Relaxed structures: Fm-3m KCl(100) on Pm-3m KHgF3(100)

1 cell of KCl(100) on 1 of KHgF3(100), with [01-1] along [010]; the film is strained by +2.2% and +2.2% in the plane and −0.3% along its normal. The learned potential PET-MAD placed the film on the substrate, for up to three pairs of terminations. DFT then relaxed up to 6 Å on each side of the interface, with the rest of the substrate held and the rest of the film rigid, and the same atoms of each slab alone.

The interface (6 Cl, 15 F, 5 Hg and 11 K atoms), relaxed in r2SCAN+rVV10:
37
Lattice="4.5102 0 0 0 4.5102 0 0 0 51.2" pbc="T T F"
F 2.127 2.967 6.645
K 4.392 4.198 7.006
F 4.323 1.912 8.401
Hg 2.063 2.162 8.719
F 1.755 4.448 9.247
F 2.729 2.24 10.891
K 4.227 0.005 11.051
F 2.255 0 13.118
F 0 2.255 13.118
Hg 2.255 2.255 13.118
K 0 0 15.374
F 2.255 2.255 15.374
F 2.255 0 17.629
F 0 2.255 17.629
Hg 2.255 2.255 17.629
K 0 0 19.884
F 2.255 2.255 19.884
F 2.255 0 22.139
F 0 2.255 22.139
Hg 2.255 2.255 22.139
K 4.5 4.22 24.288
F 2.234 2.693 24.364
F 4.462 1.74 26.124
Hg 2.21 2.087 26.527
F 2.157 4.347 26.728
K 4.461 4.437 28.485
Cl 2.213 2.153 29.076
Cl 4.457 4.431 31.941
K 2.202 2.177 32.078
Cl 2.2 2.18 35.121
K 4.455 4.435 35.121
K 2.2 2.18 38.231
Cl 4.455 4.435 38.231
Cl 2.193 2.178 41.343
K 4.466 4.443 41.345
K 2.2 2.179 44.431
Cl 4.454 4.432 44.451

The strained slab of Fm-3m KCl(100) alone (6 Cl and 6 K atoms), relaxed in r2SCAN+rVV10:
12
Lattice="4.5102 0 0 0 4.5102 0 0 0 28.8" pbc="T T F"
Cl 2.18 2.199 6.628
K 4.437 4.46 6.66
K 2.192 2.189 9.726
Cl 4.443 4.443 9.729
Cl 2.192 2.19 12.842
K 4.447 4.445 12.842
K 2.192 2.19 15.952
Cl 4.447 4.445 15.952
Cl 2.186 2.188 19.064
K 4.459 4.453 19.067
K 2.193 2.19 22.153
Cl 4.447 4.442 22.172

The interface (6 Cl, 15 F, 5 Hg and 11 K atoms), relaxed in r2SCAN+rVV10:
37
Lattice="4.5102 0 0 0 4.5102 0 0 0 51.2" pbc="T T F"
Hg 2.244 2.246 6.508
F 4.499 2.241 6.638
F 2.241 4.5 6.615
K 4.504 4.496 8.661
F 2.253 2.251 8.786
F 2.255 0 11.031
F 0 2.255 11.031
Hg 2.255 2.255 11.031
K 0 0 13.286
F 2.255 2.255 13.286
F 2.255 0 15.541
F 0 2.255 15.541
Hg 2.255 2.255 15.541
K 0 0 17.796
F 2.255 2.255 17.796
F 2.255 0 20.051
F 0 2.255 20.051
Hg 2.255 2.255 20.051
K 0.002 4.204 22.148
F 2.284 2.728 22.281
F 0.077 1.761 23.93
Hg 2.358 2.032 24.425
F 2.599 4.297 24.721
K 0.298 4.343 26.134
F 1.627 2.078 26.534
K 1.932 2.101 29.098
Cl 4.164 4.357 29.126
Cl 1.911 2.116 32.227
K 4.167 4.371 32.227
K 1.909 2.122 35.331
Cl 4.165 4.377 35.331
Cl 1.909 2.122 38.441
K 4.165 4.377 38.441
K 1.921 2.13 41.555
Cl 4.158 4.375 41.553
K 4.165 4.377 44.642
Cl 1.909 2.119 44.661
